Relaxed surfaces of PdAl4F15 (P-1)

Miller indices refer to the conventional cell with roughly a = 4.9 Å, b = 5.1 Å, c = 18.1 Å, alpha = 94.2°, beta = 82.7°, gamma = 90.0°. A slab's termination, or an adsorbate's site, needn't be the most stable one. Unless it was free, the lattice is the bulk crystal's, which may come from another functional.

A (001) slab with H2O added as an adsorbate (Al8F30H2OPd2, net moment 2 μB), relaxed in r2SCAN with the first 33 atoms held:
43
Lattice="4.9163 0 0 -0.0584 5.0867 0 0 0 31.5879" pbc="T T F"
F 0.429 0.94 5.934
F 3.147 0.115 7.01
F 3.758 2.561 7.025
Al 4.685 1.015 7.48
Pd 2.144 3.566 7.483
F 0.515 4.526 8.004
F 1.257 1.95 8.073
F 4.178 1.181 9.239
F 2.81 3.818 9.41
F 1.137 0.147 10.74
F 0.811 2.696 10.699
Al 4.657 1.275 11.025
Al 2.182 3.819 11.077
F 3.267 2.382 11.363
F 3.547 4.955 11.42
F 0.185 1.362 12.788
F 1.732 3.846 12.803
F 3.285 0.273 14.223
F 3.582 2.817 14.259
Al 4.665 1.386 14.544
Al 2.178 3.929 14.544
F 0.773 5.041 14.829
F 1.13 2.5 14.865
F 4.229 1.41 16.3
F 2.623 4.013 16.285
F 1.148 0.39 17.725
F 0.809 2.903 17.668
Al 2.174 4.04 18.011
Al 4.674 1.498 18.063
F 3.278 2.625 18.347
F 3.603 0.076 18.389
F 1.546 4.041 19.678
F 0.236 1.591 19.849
F 3.037 0.971 21.034
F 3.915 3.391 20.953
Pd 2.123 4.36 21.534
Al 4.574 1.862 21.551
F 0.373 0.351 22.145
F 1.218 2.694 22.058
F 3.865 2.148 23.168
H 3.318 3.56 23.445
O 2.806 4.439 23.407
H 3.5 0.095 23.465
